Relaxed structures: amorphous La39Hf37Al24 oxide

A learned potential made each cell by melting and quenching, and DFT then relaxed it at 0 K.

A cell of the glass, with its volume free (Al9Hf14La15O64), relaxed in r2SCAN+rVV10:
102
Lattice="11.28 0 0 0 11.28 0 0 0 11.28" pbc="T T T"
La 2.158 10.201 0.234
La 10.476 3.786 0.321
O 7.955 8.983 0.521
O 3.76 8.125 0.731
O 9.554 1.731 0.809
O 6.502 6.683 0.805
O 0.897 8.415 0.832
O 6.594 0.228 1.033
O 3.594 5.359 1.214
Hf 2.181 6.947 1.278
O 9.987 10.457 1.333
O 3.498 2.216 1.404
Al 10.944 0.69 1.574
Hf 2.386 3.828 1.617
O 3.902 10.833 1.685
O 0.762 5.447 1.801
La 5.56 9.151 1.798
Al 9.046 9.144 1.919
O 0.678 2.593 2.03
La 7.432 4.868 2.144
O 1.261 11.175 2.307
O 9.756 4.248 2.64
O 10.124 7.995 2.712
Hf 3.016 0.874 2.878
O 7.752 9.487 3.086
O 2.252 7.353 3.226
O 10.204 0.949 3.32
La 7.027 0.6 3.375
Hf 10.734 6.152 3.431
O 7.041 2.905 3.455
Hf 10.854 2.895 3.654
O 3.308 4.104 3.683
O 4.767 1.472 3.755
La 1.093 9.246 3.828
O 5.872 5.123 3.899
O 8.791 6.105 4.041
O 4.718 8.922 4.023
O 1.581 2.104 4.393
Hf 5.198 3.269 4.472
O 0.296 4.58 4.54
La 4.22 6.679 4.581
O 2.747 11.005 4.624
Al 9.979 0.53 5.004
O 0.035 7.305 5.017
La 8.495 8.532 5.097
Hf 2.119 4.008 5.341
O 8.455 11.115 5.304
O 6.629 7.337 5.515
O 10.084 2.225 5.553
La 7.875 4.929 5.738
Hf 4.175 9.88 5.738
O 0.111 10.953 5.673
O 5.758 11.06 5.733
O 2.391 8.564 5.801
Hf 1.758 0.939 6.069
O 2.331 5.813 6.092
O 6.429 3.108 6.158
O 3.831 3.177 6.186
Al 1.294 7.254 6.306
O 5.131 5.654 6.616
O 1.111 3.066 6.857
O 9.93 8.94 6.976
O 3.213 11.248 7.097
La 7.056 0.809 7.252
O 8.355 6.682 7.422
Hf 6.229 7.162 7.45
O 4.803 8.721 7.401
Hf 10.52 2.423 7.624
O 0.778 0.818 7.83
Hf 5.116 3.898 7.769
O 9.09 3.862 7.757
O 7.258 9.066 7.775
O 0.734 7 7.93
Hf 10.852 10.44 7.939
O 9.463 0.732 8.069
Al 8.796 8.378 8.273
O 6.475 5.345 8.734
Al 2.71 10.894 8.716
O 5.777 2.322 8.818
La 1.481 4.888 8.772
Al 5.632 9.55 8.874
O 3.744 4.534 9.028
O 1.271 9.842 9.022
Hf 8.585 5.25 9.205
O 0.004 2.801 9.412
O 9.74 9.568 9.394
O 6.55 11.023 9.361
O 4.09 10.206 9.631
O 2.724 1.056 9.769
O 10.547 5.428 9.783
O 8.646 7.273 9.799
O 5.981 8.024 9.773
La 0.016 7.696 10.022
Al 1.302 1.927 10.281
La 4.511 6.209 10.528
O 2.067 6.492 10.457
La 5.013 1.099 10.7
La 8.589 0.003 10.876
Al 7.334 7.665 10.89
O 1.744 3.513 11.009
O 8.242 4.508 11.02
O 0.528 0.699 11.228

A cell of the glass, with its volume free (Al9Hf14La15O64), relaxed in r2SCAN+rVV10:
102
Lattice="11.282 0 0 0 11.282 0 0 0 11.282" pbc="T T T"
La 6.714 7.595 0.209
Hf 1.224 10.377 0.227
La 4.817 10.934 0.197
O 4.101 7.534 0.295
Hf 10.033 7.974 0.569
Hf 8.664 10.905 0.638
O 6.898 0.458 0.766
Hf 0.091 2.239 0.752
Al 6.184 4.571 0.76
O 3.923 1.635 0.872
O 1.922 3.179 0.871
O 4.469 4.247 0.925
O 8.747 6.428 0.863
O 7.57 3.511 0.951
O 8.303 8.991 1.016
La 1.36 5.507 1.103
O 10.606 9.951 1.191
O 9.673 1.288 1.514
O 10.693 4.039 1.545
O 2.816 9.85 1.55
O 5.645 9.145 1.822
O 0.98 0.646 1.916
O 6.583 5.728 2.039
Hf 3.926 8.177 2.178
O 10.865 7.159 2.262
Hf 3.502 3.067 2.408
La 7.292 1.905 2.762
La 9.211 5.33 2.914
Hf 10.577 11.219 2.949
O 2.119 7.27 2.97
O 4.452 6.454 3.099
O 8.577 10.857 3.092
O 2.328 4.591 3.173
O 5.303 3.303 3.283
Al 0.58 7.94 3.467
O 5.436 0.403 3.627
O 0.443 9.66 3.589
La 2.653 10.963 3.711
O 2.882 1.946 3.923
Hf 5.962 5.339 3.94
Al 3.053 5.983 4.019
La 6.557 9.711 4.006
O 7.656 4.143 4.132
O 4.195 9.061 4.2
O 6.838 7.12 4.497
O 11.198 0.733 4.665
O 10.786 4.39 4.782
O 4.203 4.813 5.148
O 0.244 7.541 5.116
O 7.669 1.618 5.377
La 4.915 1.97 5.379
La 1.036 2.655 5.397
O 3.021 6.965 5.597
O 9.138 6.153 5.669
Al 3.475 8.666 5.815
O 2.261 9.911 5.805
Hf 11.083 5.89 6.053
Al 7.58 6.849 6.079
La 11.263 9.932 6.126
La 8.572 3.66 6.344
Al 3.351 5.493 6.547
O 6.23 10.744 6.465
O 2.988 1.422 6.606
O 1.699 4.785 6.555
Al 7.682 0.448 6.673
O 6.733 5.428 6.686
O 7.523 8.25 7.07
O 9.074 10.747 7.088
O 10.795 2.821 7.24
O 5.717 2.943 7.329
O 4.263 8.883 7.404
O 10.334 8.607 7.78
O 0.749 0.052 7.866
Al 5.523 9.997 7.927
O 4.256 5.58 8.032
O 10.559 5.701 8.014
Hf 2.601 0.502 8.343
O 7.557 1.232 8.26
O 1.615 7.071 8.291
Hf 6.094 4.621 8.451
Hf 8.492 9.205 8.511
Al 5.927 1.732 8.621
O 8.004 4.046 8.617
O 4.846 0.287 8.684
La 10.151 1.121 8.797
La 0.942 4.203 8.797
Hf 11.131 7.376 9.097
O 2.43 2.227 9.29
La 3.513 7.411 9.344
O 6.407 9.324 9.342
O 5.363 2.926 9.807
O 9.098 7.814 9.911
O 8.985 10.646 9.991
O 2.722 10.484 10.072
O 10.715 3.024 10.253
O 2.616 4.951 10.294
O 6.369 5.436 10.414
La 9.017 4.641 10.608
O 0.318 0.643 10.683
Hf 3.552 3.184 10.705
O 11.066 6.079 10.719
O 0.542 8.58 10.716

A cell of the glass, with its volume free (Al9Hf14La15O64), relaxed in r2SCAN+rVV10:
102
Lattice="11.1734 0 0 0 11.1734 0 0 0 11.1734" pbc="T T T"
Al 2.46 8.683 0.135
O 8.107 5.919 0.16
O 7.486 10.339 0.348
La 1.635 4.437 0.436
O 5.113 4.256 0.483
La 6.743 1.318 0.862
O 3.722 7.698 0.897
Al 9.934 1.757 0.97
O 8.79 3.247 0.995
O 0.819 8.684 0.966
O 10.786 0.03 1.067
O 10.77 6.086 1.112
O 4.445 1.139 1.237
O 2.703 10.443 1.263
O 0.199 2.67 1.411
Al 9.06 6.026 1.612
O 8.866 1.273 2.346
O 8.811 7.624 2.337
Hf 0.914 10.268 2.324
O 2.612 3.43 2.454
O 5.684 6.48 2.521
La 8.592 10.005 2.573
Al 8.652 3.125 2.754
Hf 3.833 0.139 2.911
La 4.76 4.129 2.851
Hf 4.035 7.724 2.911
O 4.955 9.629 2.896
O 8.843 4.94 3.038
O 6.93 2.992 3.103
La 0.455 7.216 3.087
O 1.806 0.72 3.218
Hf 1.015 2.684 3.232
O 2.922 6.122 3.376
O 2.237 8.911 3.373
O 6.736 0.089 3.564
O 0.553 4.748 3.565
O 10.763 9.65 3.69
O 4.698 1.769 3.943
O 9.886 2.948 4.134
La 7.512 6.926 4.31
Al 10.156 4.751 4.375
O 7.666 9.174 4.621
Hf 6.752 1.719 4.678
O 9.856 6.47 4.758
O 4.879 7.918 4.803
Hf 5.719 9.905 4.921
O 3.765 10.706 4.974
O 1.18 2.438 5.248
O 4.289 4.026 5.291
La 2.192 5.136 5.404
O 1.094 7.197 5.398
O 8.603 1.157 5.764
La 1.777 9.47 5.824
La 3.533 1.72 6.041
Hf 10.356 2.215 6.11
O 6.887 3.316 6.054
O 10.727 4.494 6.115
O 5.89 0.556 6.208
O 6.365 6.395 6.447
Al 4.837 7.529 6.537
Hf 10.625 6.896 6.622
O 8.666 7.679 6.644
La 9.047 10.003 6.632
Hf 5.51 4.54 6.849
O 5.913 8.98 6.798
O 3.935 5.956 6.948
O 10.983 0.465 6.975
O 3.292 8.352 7.22
O 11.007 8.757 7.154
O 2.576 0.112 7.45
O 1.13 5.923 7.774
O 1.182 2.649 7.867
O 4.785 3.001 7.923
O 9.542 2.963 7.851
La 7.196 1.723 7.971
Al 1.142 0.879 8.106
Hf 7.622 6.802 8.1
Hf 0.051 4.225 8.186
O 9.546 5.996 8.386
La 4.692 9.993 8.478
O 7.646 10.698 8.536
O 6.717 5.054 8.673
Hf 3.033 6.712 8.69
O 4.853 7.495 9.149
O 7.645 8.091 9.588
O 4.627 0.937 9.711
O 3.478 5.009 9.664
O 1.034 0.438 9.81
Hf 4.553 3.215 9.969
O 9.87 9.666 9.988
Al 8.085 9.766 9.978
O 6.624 2.587 10.086
La 8.569 4.021 10.079
O 11.063 4.45 10.11
O 1.789 7.394 10.137
O 3.113 9.808 10.095
La 10.654 7.395 10.342
O 9.504 1.354 10.458
Al 10.637 11.166 10.456
O 2.761 2.588 10.669
Hf 3.056 0.571 10.869
La 5.73 6.522 11.168

A cell of the glass, with its volume free (Al9Hf14La15O64), relaxed in r2SCAN+rVV10:
102
Lattice="11.2335 0 0 0 11.2335 0 0 0 11.2335" pbc="T T T"
O 3.272 6.067 0.211
Hf 6.239 9.764 0.309
La 9.755 7.311 0.413
O 4.211 2.614 0.557
La 2.374 3.877 0.747
O 7.332 8.056 0.736
Hf 10.191 2.944 0.769
O 7.511 0.02 0.917
O 9.984 0.973 1.018
O 2.734 9.98 0.994
O 5.878 5.91 1.322
La 0.554 10.385 1.27
O 0.586 7.83 1.564
O 1.752 1.477 1.667
La 3.5 7.996 1.744
La 3.908 0.64 1.812
La 6.229 3.66 1.85
O 8.749 3.654 1.85
Al 8.835 11.226 2.007
O 0.35 3.636 2.09
O 9.631 9.658 2.231
O 5.351 9.767 2.176
O 8.938 6.676 2.425
Hf 6.933 7.11 2.61
Al 0.871 2.153 3.068
O 3.97 4.221 3.148
Al 0.783 7.722 3.27
O 8.51 0.718 3.528
O 5.304 1.753 3.519
O 4.967 7.206 3.519
O 0.361 0.455 3.58
O 7.007 5.253 3.563
O 1.584 9.228 3.686
O 2.054 6.586 3.788
Al 9.398 8.838 3.809
La 9.511 4.895 3.88
O 7.637 8.654 3.921
La 6.259 10.657 4.231
O 2.115 2.511 4.282
O 10.763 2.636 4.35
Hf 3.834 5.825 4.338
O 10.616 7.593 4.326
Al 10.014 0.849 4.438
Al 1.579 10.745 4.528
O 3.284 0.028 4.636
Hf 4.086 2.731 4.757
O 9.975 10.16 4.876
O 7.605 3.225 5.172
Al 6.853 4.796 5.258
O 5.146 4.534 5.57
Hf 0.935 3.473 5.728
O 11.167 5.136 5.743
O 8.018 5.944 5.845
O 2.748 4.409 5.91
O 5.087 9.65 6.133
O 9.687 1.095 6.162
O 3.777 6.82 6.176
O 6.963 0.378 6.294
La 1.234 7.309 6.297
O 1.178 10.871 6.258
O 4.213 1.858 6.527
Hf 8.043 2.069 6.665
Hf 3.477 11.147 6.722
Hf 10.317 10.409 6.818
Al 4.424 8.153 7.15
O 8.521 9.578 7.289
O 0.65 2.703 7.512
Hf 4.055 5.048 7.528
O 2.99 9.167 7.491
O 8.902 3.687 7.592
La 8.283 7.224 7.552
Hf 6.536 10.146 7.652
O 11.062 8.738 7.798
O 6.1 8.083 7.86
O 1.283 5.936 8.031
O 5.989 4.826 8.168
O 4.901 11.078 8.286
O 10.406 0.329 8.51
O 2.717 0.856 8.526
O 7.176 1.956 8.611
O 3.885 6.784 8.668
La 10.827 4.43 8.773
Hf 0.89 1.311 9.002
O 3.314 4.125 9.117
Hf 7.633 3.966 9.204
La 4.795 2.053 9.496
O 8.522 5.862 9.512
Al 0.159 9.307 9.468
O 7.082 10.113 9.647
Hf 2.105 6.403 9.834
La 3.293 9.945 9.832
O 1.436 8.214 10.014
La 8.679 0.428 10.073
O 1.017 10.771 10.072
O 9.198 3.075 10.264
O 0.612 2.648 10.428
La 5.669 6.366 10.387
O 10.029 9.35 10.549
O 6.363 3.834 10.711
O 0.508 5.451 10.683
O 4.755 8.457 10.948
O 4.899 0.073 10.981

A cell of the glass, with its volume free (Al9Hf14La15O64), relaxed in r2SCAN+rVV10:
102
Lattice="11.2342 0 0 0 11.2342 0 0 0 11.2342" pbc="T T T"
Hf 8.365 0.182 0.138
O 6.597 4.019 0.066
O 3.943 6.545 0.344
O 9.256 5.024 0.56
O 6.726 9.935 0.643
O 0.272 2.836 0.666
La 10.436 8.192 0.698
La 0.564 0.241 0.753
O 4.16 2.815 0.841
Al 8.185 3.66 0.871
Hf 4.723 4.769 0.949
O 3.943 9.403 1.212
O 0.52 6.146 1.314
O 1.21 9.11 1.413
La 5.089 0.406 1.497
O 9.767 10.473 1.456
La 5.682 7.946 1.599
O 7.636 0.775 1.909
O 8.393 7.921 2.005
O 6.078 5.659 2.13
La 2.242 2.784 2.157
O 3.126 4.925 2.408
O 8.266 3.387 2.597
Al 1.566 5.794 2.689
O 2.756 11.198 2.722
Hf 2.574 9.124 2.788
Al 7.423 1.931 3.171
La 8.193 5.987 3.17
O 0.369 1.263 3.349
La 8.507 9.973 3.338
O 5.707 1.981 3.35
O 6.206 10.11 3.399
O 0.792 4.426 3.562
O 4.243 8.116 3.613
O 1.675 7.22 3.708
Hf 1.819 0.461 4.441
O 2.882 2.23 4.355
La 10.24 2.964 4.403
O 1.22 9.703 4.358
O 8.369 1.204 4.484
O 10.017 7.701 4.59
O 7.108 7.83 4.94
Hf 5.375 9.081 4.85
O 8.765 4.807 5.007
O 3.913 10.61 5.174
Hf 0.645 8.007 5.321
La 4.902 1.759 5.46
La 2.259 4.347 5.552
O 8.804 9.942 5.893
O 0.647 2.693 6.028
O 6.131 3.728 6.201
Hf 8.701 7.926 6.251
O 1.894 0.177 6.498
Hf 8.449 0.611 6.491
O 1.139 6.304 6.491
O 6.4 0.341 6.584
O 8.952 2.657 6.668
Hf 7.935 4.371 6.764
O 4.876 8.85 6.824
Al 3.264 10.17 6.808
O 3.758 5.824 6.885
O 2.241 8.664 6.867
O 3.511 3.125 7.089
O 10.667 8.165 7.096
O 10.454 0.583 7.229
Al 0.826 1.369 7.171
O 9.161 5.984 7.371
Al 2.688 7.073 7.565
Hf 4.933 4.403 7.752
O 6.448 5.889 7.801
O 7.758 8.286 7.995
Hf 11.051 6.363 8.19
Hf 5.764 7.788 8.244
O 3.909 11.102 8.227
O 8.043 0.512 8.534
Hf 5.913 0.331 8.576
La 10.257 9.898 8.72
O 1.055 1.947 8.785
O 5.485 2.425 8.762
O 7.781 3.75 8.833
La 9.909 2.358 9.025
O 1.71 6.469 9.005
O 3.869 7.469 9
O 10.691 4.652 9.305
O 5.833 9.665 9.293
La 3.085 2.397 9.727
O 4.366 4.723 9.676
La 8.169 5.926 9.755
O 10.231 7.28 9.756
Al 6.794 2.716 10.035
Al 3.118 5.978 10.086
O 0.759 9.717 10.145
La 2.992 9.552 10.283
O 10.154 0.518 10.4
O 6.524 7.435 10.374
Al 7.07 9.093 10.387
O 8.725 9.535 10.4
O 6.353 0.97 10.567
O 2.118 4.577 10.814
O 8.427 2.328 10.983
O 2.851 0.52 11.112
Hf 0.154 4.657 11.229
